Relaxed structures: Im-3m Na(100) on Ibam Ti6Ge5(010)

7 cells of Na(100) on 3 of Ti6Ge5(010), with [02-1] along [101]; the film is strained by +4.4% and −3.4% in the plane and −0.4% along its normal. The learned potential PET-MAD placed the film on the substrate, for up to three pairs of terminations. DFT then relaxed up to 6 Å on each side of the interface, with the rest of the substrate held and the rest of the film rigid, and the same atoms of each slab alone.

The interface (Ge60Na42Ti72), relaxed in r2SCAN+rVV10:
174
Lattice="5.2019 7.916 0 -10.4038 7.916 0 0 0 40.96" pbc="T T F"
Ge 0.005 2.789 6.721
Ge -2.6 5.13 6.716
Ge 2.602 5.13 6.716
Ge -5.197 10.705 6.721
Ge 0.005 10.705 6.721
Ge -2.6 13.046 6.716
Ti -2.596 2.583 6.843
Ti -5.202 5.338 6.848
Ti 0 5.338 6.848
Ti -7.798 10.499 6.843
Ti -2.596 10.499 6.843
Ti -5.202 13.254 6.848
Ti 0 0.961 8.472
Ti -7.804 6.952 8.468
Ti -2.602 6.952 8.468
Ti 2.6 6.952 8.468
Ti -5.202 8.877 8.472
Ti 0 8.877 8.472
Ti -3.901 3.962 8.942
Ti -1.3 3.958 8.944
Ti 1.301 3.962 8.942
Ti -6.502 11.874 8.944
Ti -3.901 11.878 8.942
Ti -1.3 11.874 8.944
Ge -5.203 6.345 9.217
Ge -0.001 6.345 9.217
Ge -7.803 9.486 9.213
Ge -2.601 9.486 9.213
Ge 2.601 9.486 9.213
Ge -5.203 14.261 9.217
Ge 0.002 2.418 10.678
Ge -2.601 5.497 10.68
Ge 2.601 5.497 10.68
Ge -5.2 10.334 10.678
Ge 0.002 10.334 10.678
Ge -2.601 13.413 10.68
Ti -9.105 7.917 10.943
Ti -6.503 7.916 10.943
Ti -3.903 7.917 10.943
Ti -1.301 7.916 10.943
Ti 1.299 7.917 10.943
Ti 3.901 7.916 10.943
Ti -2.601 3.061 11.789
Ti -5.202 4.855 11.789
Ti 0 4.855 11.789
Ti -7.803 10.977 11.789
Ti -2.601 10.977 11.789
Ti -5.202 12.771 11.789
Ge -5.202 7.148 13.036
Ge 0 7.148 13.036
Ge -7.803 8.684 13.036
Ge -2.601 8.684 13.036
Ge 2.601 8.684 13.036
Ge -5.202 15.064 13.036
Ti 0 1.917 13.119
Ti -7.803 5.999 13.119
Ti -2.601 5.999 13.119
Ti 2.601 5.999 13.119
Ti -5.202 9.833 13.119
Ti 0 9.833 13.119
Ge -3.901 3.958 14.177
Ge -1.301 3.958 14.177
Ge 1.3 3.958 14.177
Ge -6.502 11.874 14.177
Ge -3.901 11.874 14.177
Ge -1.3 11.874 14.177
Ti -5.202 5.999 15.235
Ti 0 5.999 15.235
Ti -7.803 9.833 15.235
Ti -2.601 9.833 15.235
Ti 2.601 9.833 15.235
Ti -5.202 13.915 15.235
Ge 0 0.768 15.318
Ge -7.803 7.148 15.318
Ge -2.601 7.148 15.318
Ge 2.601 7.148 15.318
Ge -5.202 8.684 15.318
Ge 0 8.684 15.318
Ti 0 3.061 16.565
Ti -2.601 4.855 16.565
Ti 2.601 4.855 16.565
Ti -5.202 10.977 16.565
Ti 0 10.977 16.565
Ti -2.601 12.771 16.565
Ti -9.096 7.925 17.411
Ti -6.503 7.916 17.413
Ti -3.909 7.906 17.409
Ti -1.309 7.91 17.399
Ti 1.303 7.918 17.389
Ti 3.913 7.923 17.401
Ge -2.595 2.4 17.692
Ge -5.218 5.524 17.712
Ge 0.004 5.514 17.692
Ge -7.791 10.31 17.716
Ge -2.622 10.312 17.718
Ge -5.183 13.436 17.723
Ge 2.623 6.313 19.031
Ge -0.019 9.519 19.03
Ge 0.01 1.589 19.093
Ge -7.809 6.335 19.095
Ge -2.604 6.325 19.083
Ge -5.197 9.499 19.089
Ti -3.909 3.95 19.361
Ti -1.295 3.96 19.384
Ti 1.312 3.968 19.381
Ti -6.488 11.875 19.405
Ti -1.316 11.871 19.398
Ti -3.901 11.872 19.465
Ti 0.042 6.988 19.97
Ti 2.565 8.841 19.976
Ti -5.206 6.942 20.085
Ti -7.792 8.898 20.101
Ti -2.608 8.887 20.07
Ti -5.196 14.855 20.09
Ge -2.611 3.032 21.441
Ge -5.217 4.734 21.493
Ge 0.008 4.898 21.464
Ti 2.599 5.874 21.535
Ti 0.009 9.976 21.534
Ge -7.777 11.109 21.524
Ti 0.02 2.26 21.597
Ti -2.617 5.661 21.587
Ti -5.161 9.996 21.602
Ge -2.542 11.028 21.59
Ge -5.257 12.697 21.596
Ti -2.638 13.727 21.607
Ge -1.27 7.767 22.159
Ge 3.874 8.08 22.189
Ge -6.494 7.895 22.35
Ge -3.857 7.859 22.374
Ge 1.298 7.919 22.403
Ge -9.133 7.97 22.372
Na -5.351 5.693 24.109
Na -7.538 10.057 24.118
Na -3.231 2.914 24.185
Na 0.839 4.828 24.183
Na -1.717 9.632 24.231
Na -3.875 11.826 24.193
Na -5.948 14.088 24.186
Na -2.113 6.311 24.943
Na -0.292 1.497 25.001
Na -4.802 8.77 25.35
Na -8.065 6.956 25.356
Na 1.412 7.843 25.575
Na -6.89 12.235 26.639
Na -0.596 11.402 26.656
Na -2.697 2.805 27.841
Na 0.386 4.962 27.823
Na -1.62 8.334 27.939
Na -3.75 11.798 27.887
Na -5.097 6.379 27.983
Na 4.494 7.362 27.954
Na -7.631 9.342 27.989
Na -0.043 2.194 30.018
Na -2.272 5.586 30.018
Na -8.217 6.717 30.018
Na 1.444 7.848 30.018
Na -4.502 8.979 30.018
Na -0.786 11.241 30.018
Na -6.731 12.371 30.018
Na -3.015 2.764 32.059
Na 0.701 5.026 32.059
Na -5.244 6.156 32.059
Na 4.416 7.287 32.059
Na -1.529 8.418 32.059
Na -7.474 9.549 32.059
Na -3.758 11.811 32.059
Na -0.039 2.196 34.197
Na -2.268 5.589 34.197
Na -8.213 6.719 34.197
Na 1.448 7.85 34.197
Na -4.498 8.981 34.197
Na -0.782 11.243 34.197
Na -6.727 12.374 34.197

The strained slab of Im-3m Na(100) alone (Na42), relaxed in r2SCAN+rVV10:
42
Lattice="5.2019 7.916 0 -10.4038 7.916 0 0 0 24" pbc="T T F"
Na -2.997 2.756 6.81
Na 0.722 5.016 6.806
Na -5.228 6.149 6.792
Na 4.428 7.283 6.817
Na -1.502 8.412 6.796
Na -7.461 9.541 6.789
Na -3.748 11.809 6.794
Na -0.022 2.187 8.934
Na -2.255 5.592 8.93
Na -8.198 6.719 8.938
Na 1.455 7.843 8.943
Na -4.491 8.976 8.927
Na -0.777 11.245 8.931
Na -6.716 12.37 8.938
Na -2.997 2.758 10.971
Na 0.713 5.012 10.97
Na -5.222 6.148 10.982
Na 4.432 7.283 10.978
Na -1.515 8.411 10.978
Na -7.457 9.544 10.985
Na -3.742 11.801 10.98
Na -0.024 2.192 13.033
Na -2.253 5.584 13.033
Na -8.198 6.715 13.033
Na 1.462 7.846 13.033
Na -4.482 8.977 13.033
Na -0.767 11.238 13.033
Na -6.712 12.369 13.033
Na -2.996 2.761 15.073
Na 0.72 5.023 15.073
Na -5.225 6.154 15.073
Na 4.435 7.285 15.073
Na -1.51 8.416 15.073
Na -7.455 9.547 15.073
Na -3.739 11.808 15.073
Na -0.02 2.194 17.211
Na -2.249 5.586 17.211
Na -8.194 6.717 17.211
Na 1.466 7.848 17.211
Na -4.479 8.979 17.211
Na -0.763 11.241 17.211
Na -6.708 12.371 17.211

The interface (Ge60Na42Ti72), relaxed in r2SCAN+rVV10:
174
Lattice="5.2019 7.916 0 -10.4038 7.916 0 0 0 40.96" pbc="T T F"
Ge -9.099 7.912 6.66
Ge -6.499 7.923 6.66
Ge -3.897 7.912 6.66
Ge -1.297 7.923 6.66
Ge 1.305 7.912 6.66
Ge 3.905 7.923 6.66
Ti -2.604 2.16 7.277
Ge -0.001 3.044 7.328
Ge -2.599 4.876 7.331
Ge 2.603 4.876 7.331
Ti -5.206 5.759 7.276
Ti -0.004 5.759 7.276
Ti -7.806 10.076 7.277
Ti -2.604 10.076 7.277
Ge -5.203 10.96 7.328
Ge -0.002 10.96 7.328
Ge -2.599 12.792 7.331
Ti -5.206 13.675 7.276
Ti 0.001 0.971 8.891
Ti -7.8 6.945 8.891
Ti -2.598 6.945 8.891
Ti 2.603 6.945 8.891
Ti -5.201 8.886 8.891
Ti 0.001 8.886 8.891
Ti -3.901 3.961 9.454
Ti -1.3 3.955 9.458
Ti 1.301 3.961 9.454
Ti -6.502 11.871 9.458
Ti -3.901 11.877 9.454
Ti -1.3 11.871 9.458
Ge -5.202 6.315 9.814
Ge 0 6.315 9.814
Ge -7.805 9.516 9.815
Ge -2.603 9.516 9.815
Ge 2.599 9.516 9.815
Ge -5.202 14.231 9.814
Ge 0.003 2.409 11.183
Ge -2.599 5.505 11.184
Ge 2.602 5.505 11.184
Ge -5.199 10.325 11.183
Ge 0.003 10.325 11.183
Ge -2.599 13.421 11.184
Ti -9.103 7.916 11.474
Ti -6.502 7.916 11.474
Ti -3.901 7.916 11.474
Ti -1.3 7.916 11.474
Ti 1.3 7.916 11.474
Ti 3.901 7.916 11.474
Ti -2.601 3.061 12.31
Ti -5.202 4.855 12.31
Ti 0 4.855 12.31
Ti -7.803 10.977 12.31
Ti -2.601 10.977 12.31
Ti -5.202 12.771 12.31
Ti 0 1.917 13.64
Ti -7.803 5.999 13.64
Ti -2.601 5.999 13.64
Ti 2.601 5.999 13.64
Ge -5.202 7.148 13.558
Ge 0 7.148 13.558
Ge -7.803 8.684 13.558
Ge -2.601 8.684 13.558
Ge 2.601 8.684 13.558
Ti -5.202 9.833 13.64
Ti 0 9.833 13.64
Ge -5.202 15.064 13.558
Ge -3.901 3.958 14.699
Ge -1.301 3.958 14.699
Ge 1.3 3.958 14.699
Ge -6.502 11.874 14.699
Ge -3.901 11.874 14.699
Ge -1.3 11.874 14.699
Ge 0 0.768 15.839
Ti -5.202 5.999 15.757
Ti 0 5.999 15.757
Ge -7.803 7.148 15.839
Ge -2.601 7.148 15.839
Ge 2.601 7.148 15.839
Ge -5.202 8.684 15.839
Ge 0 8.684 15.839
Ti -7.803 9.833 15.757
Ti -2.601 9.833 15.757
Ti 2.601 9.833 15.757
Ti -5.202 13.915 15.757
Ti -0.005 3.042 17.102
Ti -2.602 4.876 17.102
Ti 2.604 4.878 17.109
Ti -5.201 10.957 17.103
Ti -0.004 10.955 17.115
Ti -2.602 12.796 17.107
Ti -9.104 7.914 17.932
Ti -6.504 7.92 17.933
Ti -3.902 7.92 17.933
Ti -1.299 7.92 17.939
Ti 1.298 7.92 17.938
Ti 3.898 7.915 17.933
Ge -2.609 2.43 18.217
Ge -5.208 5.497 18.227
Ge 0.004 5.485 18.218
Ge -7.803 10.348 18.221
Ge -2.599 10.346 18.224
Ge -5.204 13.406 18.223
Ge 0.002 1.593 19.614
Ge -7.799 6.347 19.65
Ge -2.604 6.324 19.623
Ge 2.595 6.331 19.637
Ge -5.208 9.52 19.619
Ge 0 9.491 19.682
Ti -3.907 3.964 19.981
Ti -1.305 3.954 19.966
Ti 1.298 3.952 19.998
Ti -6.513 11.883 19.99
Ti -3.896 11.881 19.975
Ti -1.296 11.876 19.992
Ti 2.609 8.844 20.445
Ti -5.202 7.026 20.466
Ti 0 6.96 20.457
Ti -2.596 8.823 20.452
Ti -7.817 8.871 20.467
Ti -5.213 14.926 20.452
Ti -0.021 2.468 22.021
Ti -2.618 5.393 22.02
Ti 2.592 5.41 22.039
Ti -5.184 10.489 21.995
Ti -2.601 13.265 22.025
Ge -2.61 2.834 22.109
Ge -0.02 5.056 22.141
Ge -5.209 5.165 22.145
Ti 0.009 10.5 22.094
Ge -2.589 10.68 22.138
Ge -5.197 13.039 22.133
Ge -7.802 10.72 22.214
Na -0.401 7.463 23.637
Na -6.895 8.185 23.552
Na 2.661 8.329 23.617
Na -4.737 15.414 23.632
Na -3.469 8.23 23.657
Na 1.089 3.894 24.71
Na -3.006 11.603 24.854
Na -6.199 12.146 24.858
Na -2.152 3.755 24.99
Na -5.069 5.606 24.954
Na -0.111 9.985 25.953
Na 0.188 1.054 26.509
Na 1.92 6.804 26.461
Na -7.833 6.439 26.87
Na -5.927 9.208 27.071
Na -1.674 6.91 27.41
Na -3.037 10.677 28.211
Na -5.672 13.646 28.172
Na 1.204 3.825 28.264
Na -4.755 4.875 28.268
Na 2.602 9.672 28.276
Na 0.438 0.935 30.188
Na -1.791 4.328 30.188
Na 1.924 6.59 30.188
Na -4.021 7.721 30.188
Na -0.305 9.982 30.188
Na -6.25 11.113 30.188
Na -2.534 13.375 30.188
Na 1.182 3.767 32.228
Na -4.763 4.898 32.228
Na -1.048 7.16 32.228
Na -6.993 8.29 32.228
Na 2.668 9.421 32.228
Na -3.277 10.552 32.228
Na -5.506 13.945 32.228
Na 0.442 0.938 34.366
Na -1.787 4.33 34.366
Na 1.928 6.592 34.366
Na -4.017 7.723 34.366
Na -0.301 9.985 34.366
Na -6.246 11.115 34.366
Na -2.53 13.377 34.366
